Relaxed structures: Fm-3m Ag(100) on P4/nmm TaMoN(001)

9 cells of Ag(100) on 8 of TaMoN(001), with [01-1] along [110]; the film is strained by +0.3% and +0.3% in the plane and −0.5% along its normal. The learned potential PET-MAD placed the film on the substrate, for up to three pairs of terminations. DFT then relaxed up to 6 Å on each side of the interface, with the rest of the substrate held and the rest of the film rigid, and the same atoms of each slab alone.

The interface (Ag54Mo32N32Ta32), relaxed in r2SCAN+rVV10:
150
Lattice="6.1437 6.1437 0 -6.1437 6.1437 0 0 0 40.32" pbc="T T F"
N -0.003 1.529 7.043
N -3.075 4.601 7.043
N -0.003 4.601 7.043
N 3.069 4.601 7.043
N -3.075 7.673 7.043
N -0.003 7.673 7.043
N 3.069 7.673 7.043
N -0.003 10.745 7.043
Ta -1.538 3.066 7.407
Ta 1.534 3.066 7.407
Ta -4.61 6.137 7.407
Ta -1.538 6.137 7.407
Ta 1.534 6.137 7.407
Ta 4.606 6.137 7.407
Ta -1.538 9.209 7.407
Ta 1.534 9.209 7.407
Mo -0.005 1.532 9.238
Mo -3.076 4.604 9.238
Mo -0.005 4.604 9.238
Mo 3.067 4.604 9.238
Mo -3.076 7.676 9.238
Mo -0.004 7.676 9.238
Mo 3.067 7.676 9.238
Mo -0.005 10.748 9.238
Mo -1.542 3.068 10.724
Mo 1.53 3.068 10.724
Mo -4.614 6.14 10.724
Mo -1.542 6.14 10.724
Mo 1.53 6.14 10.724
Mo 4.602 6.14 10.724
Mo -1.542 9.212 10.724
Mo 1.53 9.212 10.724
Ta 0 1.536 12.559
Ta -3.072 4.608 12.559
Ta 0 4.608 12.559
Ta 3.072 4.608 12.559
Ta -3.072 7.68 12.559
Ta 0 7.68 12.559
Ta 3.072 7.68 12.559
Ta 0 10.752 12.559
N -1.536 3.072 12.897
N 1.536 3.072 12.897
N -4.608 6.144 12.897
N -1.536 6.144 12.897
N 1.536 6.144 12.897
N 4.608 6.144 12.897
N -1.536 9.216 12.897
N 1.536 9.216 12.897
N 0 1.536 14.814
N -3.072 4.608 14.814
N 0 4.608 14.814
N 3.072 4.608 14.814
N -3.072 7.68 14.814
N 0 7.68 14.814
N 3.072 7.68 14.814
N 0 10.752 14.814
Ta -1.536 3.072 15.152
Ta 1.536 3.072 15.152
Ta -4.608 6.144 15.152
Ta -1.536 6.144 15.152
Ta 1.536 6.144 15.152
Ta 4.608 6.144 15.152
Ta -1.536 9.216 15.152
Ta 1.536 9.216 15.152
Mo 0.001 1.536 16.988
Mo -3.07 4.608 16.987
Mo 0.002 4.608 16.989
Mo 3.073 4.609 16.99
Mo -3.07 7.681 16.988
Mo 0.002 7.679 16.99
Mo 3.073 7.68 16.99
Mo 0 10.751 16.988
Mo -1.536 3.073 18.489
Mo 1.537 3.07 18.491
Mo -4.606 6.144 18.481
Mo -1.538 6.144 18.49
Mo 1.537 6.144 18.493
Mo 4.611 6.144 18.491
Mo -1.535 9.216 18.49
Mo 1.537 9.22 18.49
Ta -0.001 1.538 20.396
Ta -3.071 4.607 20.403
Ta 0.001 4.61 20.388
Ta 3.072 4.608 20.389
Ta -3.072 7.68 20.399
Ta 0 7.681 20.387
Ta 3.071 7.679 20.388
Ta 0 10.753 20.399
N -4.608 6.145 20.614
N 1.536 9.213 20.65
N -1.536 3.072 20.652
N 1.536 3.076 20.654
N -1.533 6.145 20.65
N 1.536 6.144 20.672
N 4.605 6.145 20.655
N -1.536 9.216 20.653
Ag 1.488 2.107 23.127
Ag -2.588 6.187 23.136
Ag 1.491 6.185 23.091
Ag 5.564 6.183 23.126
Ag 1.492 10.268 23.135
Ag -0.565 4.132 23.23
Ag 3.541 4.13 23.24
Ag -0.564 8.244 23.223
Ag 3.543 8.242 23.231
Ag -4.658 6.188 25.121
Ag -0.539 2.069 25.184
Ag 1.487 4.15 25.178
Ag -2.625 4.159 25.188
Ag -0.543 6.189 25.174
Ag 3.523 6.188 25.177
Ag -2.625 8.212 25.186
Ag 1.488 8.221 25.175
Ag -0.539 10.301 25.186
Ag 1.489 2.085 27.21
Ag -0.56 4.137 27.203
Ag 3.538 4.136 27.202
Ag -2.611 6.186 27.209
Ag 1.489 6.186 27.224
Ag 5.588 6.186 27.21
Ag -0.559 8.235 27.203
Ag 3.538 8.236 27.203
Ag 1.489 10.287 27.209
Ag -0.559 2.09 29.263
Ag -2.607 4.138 29.263
Ag 1.489 4.138 29.263
Ag -4.655 6.186 29.263
Ag -0.559 6.186 29.263
Ag 3.537 6.186 29.263
Ag -2.607 8.234 29.263
Ag 1.489 8.234 29.263
Ag -0.559 10.282 29.263
Ag 1.485 2.088 31.301
Ag -0.563 4.136 31.301
Ag 3.533 4.136 31.301
Ag -2.611 6.184 31.301
Ag 1.485 6.184 31.301
Ag 5.581 6.184 31.301
Ag -0.563 8.232 31.301
Ag 3.533 8.232 31.301
Ag 1.485 10.28 31.301
Ag -0.563 2.09 33.299
Ag -2.611 4.138 33.299
Ag 1.484 4.138 33.299
Ag -4.659 6.186 33.299
Ag -0.564 6.186 33.299
Ag 3.532 6.186 33.299
Ag -2.611 8.234 33.299
Ag 1.484 8.234 33.299
Ag -0.563 10.281 33.299

The strained slab of Fm-3m Ag(100) alone (Ag54), relaxed in r2SCAN+rVV10:
54
Lattice="6.1437 6.1437 0 -6.1437 6.1437 0 0 0 24" pbc="T T F"
Ag 1.489 2.09 6.955
Ag -0.559 4.138 6.955
Ag 3.537 4.138 6.955
Ag -2.607 6.186 6.955
Ag 1.489 6.186 6.955
Ag 5.585 6.186 6.955
Ag -0.559 8.234 6.955
Ag 3.537 8.234 6.955
Ag 1.489 10.282 6.955
Ag -0.558 2.09 8.934
Ag -2.606 4.138 8.934
Ag 1.49 4.138 8.934
Ag -4.654 6.185 8.934
Ag -0.558 6.186 8.934
Ag 3.537 6.186 8.934
Ag -2.606 8.233 8.934
Ag 1.489 8.233 8.934
Ag -0.558 10.281 8.934
Ag 1.49 2.089 10.962
Ag -0.558 4.137 10.962
Ag 3.538 4.137 10.962
Ag -2.606 6.185 10.962
Ag 1.49 6.185 10.962
Ag 5.586 6.185 10.962
Ag -0.558 8.233 10.962
Ag 3.538 8.233 10.962
Ag 1.49 10.281 10.962
Ag -0.557 2.089 13.014
Ag -2.605 4.137 13.014
Ag 1.491 4.137 13.014
Ag -4.653 6.185 13.014
Ag -0.557 6.185 13.014
Ag 3.539 6.185 13.014
Ag -2.605 8.233 13.014
Ag 1.491 8.233 13.014
Ag -0.557 10.281 13.014
Ag 1.487 2.087 15.052
Ag -0.561 4.135 15.052
Ag 3.535 4.135 15.052
Ag -2.608 6.183 15.052
Ag 1.487 6.183 15.052
Ag 5.583 6.183 15.052
Ag -0.561 8.231 15.052
Ag 3.535 8.231 15.052
Ag 1.487 10.279 15.052
Ag -0.561 2.089 17.05
Ag -2.609 4.137 17.05
Ag 1.487 4.137 17.05
Ag -4.657 6.185 17.05
Ag -0.561 6.185 17.05
Ag 3.535 6.185 17.05
Ag -2.609 8.232 17.05
Ag 1.487 8.232 17.05
Ag -0.561 10.28 17.05
